Relaxed structures: P63/mmc Zn(0001) on F-43m AlAs(110)

15 cells of Zn(0001) on 4 of AlAs(110), with [11-20] along [1-10]; the film is strained by +1.7% and −0.4% in the plane and −1.8% along its normal. The learned potential PET-MAD placed the film on the substrate, for up to three pairs of terminations. DFT then relaxed up to 6 Å on each side of the interface, with the rest of the substrate held and the rest of the film rigid, and the same atoms of each slab alone.

The interface (Al36As36Zn75), relaxed in r2SCAN+rVV10:
147
Lattice="-8.0146 0 0 -4.0073 -11.3344 0 0 0 40.96" pbc="T T F"
As -10.022 -7.254 6.562
As -6.015 -7.254 6.562
As -6.015 -1.587 6.562
As -2.008 -1.587 6.562
Al -8.018 -6.096 7.241
Al -4.011 -6.096 7.241
Al -8.018 -0.429 7.241
Al -4.011 -0.429 7.241
Al -10.018 -8.486 8.684
Al -6.01 -8.486 8.684
Al -6.01 -2.819 8.684
Al -2.003 -2.819 8.684
As -8.015 -9.909 8.797
As -4.008 -9.909 8.797
As -8.015 -4.242 8.797
As -4.008 -4.242 8.797
As -10.017 -7.112 10.76
As -6.01 -7.112 10.76
Al -8.013 -5.682 10.8
Al -4.006 -5.682 10.8
As -6.01 -1.445 10.76
As -2.003 -1.445 10.76
Al -8.013 -0.015 10.8
Al -4.006 -0.015 10.8
As -8.015 -9.918 12.783
As -4.007 -9.918 12.783
Al -10.018 -8.501 12.783
Al -6.011 -8.501 12.783
As -8.015 -4.25 12.783
As -4.007 -4.25 12.783
Al -6.011 -2.834 12.783
Al -2.004 -2.834 12.783
As -10.018 -7.084 14.787
As -6.011 -7.084 14.787
Al -8.015 -5.667 14.787
Al -4.007 -5.667 14.787
As -6.011 -1.417 14.787
As -2.004 -1.417 14.787
Al -4.007 0 14.787
Al 0 0 14.787
As -8.015 -9.918 16.79
As -4.007 -9.918 16.79
Al -10.018 -8.501 16.79
Al -6.011 -8.501 16.79
As -8.015 -4.25 16.79
As -4.007 -4.25 16.79
Al -6.011 -2.834 16.79
Al -2.004 -2.834 16.79
As -6.002 -1.37 18.742
As -2.013 -1.373 18.746
Al -8.014 -11.298 18.822
Al -4.008 -11.311 18.821
As -10.019 -7.11 18.791
As -6.016 -7.112 18.8
Al -8.018 -5.696 18.774
Al -4.01 -5.691 18.803
As -8.017 -4.179 20.691
Al -5.989 -2.844 20.665
Al -2.03 -2.838 20.678
Al -10.007 -8.527 20.795
Al -6.027 -8.531 20.808
As -4.008 -4.258 20.808
As -8.02 -9.972 20.92
As -4.008 -9.914 20.868
As -9.97 -7 22.688
As -6.056 -7.011 22.713
Al -8.011 -5.546 22.689
As -6.08 -1.551 22.711
As -1.947 -1.522 22.716
Al -4.008 -5.66 22.838
Al -4.023 -0.171 22.898
Al -8.009 -0.013 22.877
Zn -6.688 -3.123 24.652
Zn -1.409 -3.11 24.664
Zn -9.377 -7.726 25.006
Zn -6.724 -7.733 25.02
Zn -8.055 -9.932 25.118
Zn -10.762 -9.952 25.209
Zn -5.355 -9.943 25.248
Zn -8.056 -5.275 25.317
Zn -5.373 -5.313 25.271
Zn -2.701 -5.323 25.262
Zn -4.045 -3.117 25.34
Zn -5.361 -0.862 25.341
Zn -2.725 -0.86 25.35
Zn -4.049 -7.687 25.363
Zn -8.05 -0.925 25.503
Zn -8.043 -8.4 27.448
Zn -9.385 -6.157 27.433
Zn -6.707 -6.153 27.419
Zn -9.373 -10.666 27.539
Zn -6.712 -10.665 27.544
Zn -10.685 -8.412 27.504
Zn -5.401 -8.409 27.511
Zn -4.037 -6.128 27.549
Zn -5.4 -3.873 27.536
Zn -2.674 -3.875 27.546
Zn -1.388 -1.647 27.549
Zn -4.033 -10.655 27.608
Zn -8.04 -3.862 27.566
Zn -6.689 -1.637 27.558
Zn -4.037 -1.608 27.59
Zn -10.717 -9.917 29.815
Zn -8.045 -9.917 29.815
Zn -5.374 -9.917 29.815
Zn -9.381 -7.65 29.815
Zn -6.709 -7.65 29.815
Zn -4.038 -7.65 29.815
Zn -8.045 -5.383 29.815
Zn -5.374 -5.383 29.815
Zn -2.702 -5.383 29.815
Zn -6.709 -3.117 29.815
Zn -4.038 -3.117 29.815
Zn -1.366 -3.117 29.815
Zn -8.045 -0.85 29.815
Zn -5.374 -0.85 29.815
Zn -2.702 -0.85 29.815
Zn -9.386 -10.67 32.083
Zn -6.715 -10.67 32.083
Zn -4.043 -10.67 32.083
Zn -10.722 -8.403 32.083
Zn -8.051 -8.403 32.083
Zn -5.379 -8.403 32.083
Zn -9.386 -6.136 32.083
Zn -6.715 -6.136 32.083
Zn -4.043 -6.136 32.083
Zn -8.051 -3.87 32.083
Zn -5.379 -3.87 32.083
Zn -2.708 -3.87 32.083
Zn -6.715 -1.603 32.083
Zn -4.043 -1.603 32.083
Zn -1.372 -1.603 32.083
Zn -10.729 -9.916 34.437
Zn -8.058 -9.916 34.437
Zn -5.386 -9.916 34.437
Zn -9.394 -7.649 34.437
Zn -6.722 -7.649 34.437
Zn -4.05 -7.649 34.437
Zn -8.058 -5.382 34.437
Zn -5.386 -5.382 34.437
Zn -2.715 -5.382 34.437
Zn -6.722 -3.115 34.437
Zn -4.051 -3.115 34.437
Zn -1.379 -3.115 34.437
Zn -8.058 -0.848 34.437
Zn -5.386 -0.848 34.437
Zn -2.715 -0.848 34.437

The strained slab of P63/mmc Zn(0001) alone (Zn75), relaxed in r2SCAN+rVV10:
75
Lattice="-8.0146 0 0 -4.0073 -11.3344 0 0 0 22.4" pbc="T T F"
Zn -10.726 -9.932 6.582
Zn -8.054 -9.932 6.582
Zn -5.383 -9.932 6.582
Zn -9.39 -7.665 6.582
Zn -6.718 -7.665 6.582
Zn -4.047 -7.665 6.582
Zn -8.054 -5.399 6.582
Zn -5.383 -5.399 6.582
Zn -2.711 -5.399 6.582
Zn -6.718 -3.132 6.582
Zn -4.047 -3.132 6.582
Zn -1.375 -3.132 6.582
Zn -8.054 -0.865 6.582
Zn -5.383 -0.865 6.582
Zn -2.711 -0.865 6.582
Zn -9.383 -10.687 8.935
Zn -6.711 -10.687 8.935
Zn -4.04 -10.687 8.935
Zn -10.719 -8.42 8.935
Zn -8.047 -8.42 8.935
Zn -5.375 -8.42 8.935
Zn -9.383 -6.153 8.935
Zn -6.711 -6.153 8.935
Zn -4.04 -6.153 8.935
Zn -8.047 -3.886 8.935
Zn -5.375 -3.886 8.935
Zn -2.704 -3.886 8.935
Zn -6.711 -1.619 8.935
Zn -4.04 -1.619 8.935
Zn -1.368 -1.619 8.935
Zn -10.713 -9.934 11.196
Zn -8.041 -9.934 11.196
Zn -5.37 -9.934 11.196
Zn -9.377 -7.667 11.196
Zn -6.706 -7.667 11.196
Zn -4.034 -7.667 11.196
Zn -8.041 -5.4 11.196
Zn -5.37 -5.4 11.196
Zn -2.698 -5.4 11.196
Zn -6.706 -3.133 11.196
Zn -4.034 -3.133 11.196
Zn -1.363 -3.133 11.196
Zn -8.041 -0.866 11.196
Zn -5.37 -0.866 11.196
Zn -2.698 -0.866 11.196
Zn -9.383 -10.687 13.464
Zn -6.711 -10.687 13.464
Zn -4.04 -10.687 13.464
Zn -10.719 -8.42 13.464
Zn -8.047 -8.42 13.464
Zn -5.375 -8.42 13.464
Zn -9.383 -6.153 13.464
Zn -6.711 -6.153 13.464
Zn -4.04 -6.153 13.464
Zn -8.047 -3.886 13.464
Zn -5.375 -3.886 13.464
Zn -2.704 -3.886 13.464
Zn -6.711 -1.619 13.464
Zn -4.04 -1.619 13.464
Zn -1.368 -1.619 13.464
Zn -10.726 -9.932 15.819
Zn -8.054 -9.932 15.819
Zn -5.383 -9.932 15.819
Zn -9.39 -7.665 15.819
Zn -6.718 -7.665 15.819
Zn -4.047 -7.665 15.819
Zn -8.054 -5.399 15.819
Zn -5.383 -5.399 15.819
Zn -2.711 -5.399 15.819
Zn -6.718 -3.132 15.819
Zn -4.047 -3.132 15.819
Zn -1.375 -3.132 15.819
Zn -8.054 -0.865 15.819
Zn -5.383 -0.865 15.819
Zn -2.711 -0.865 15.819
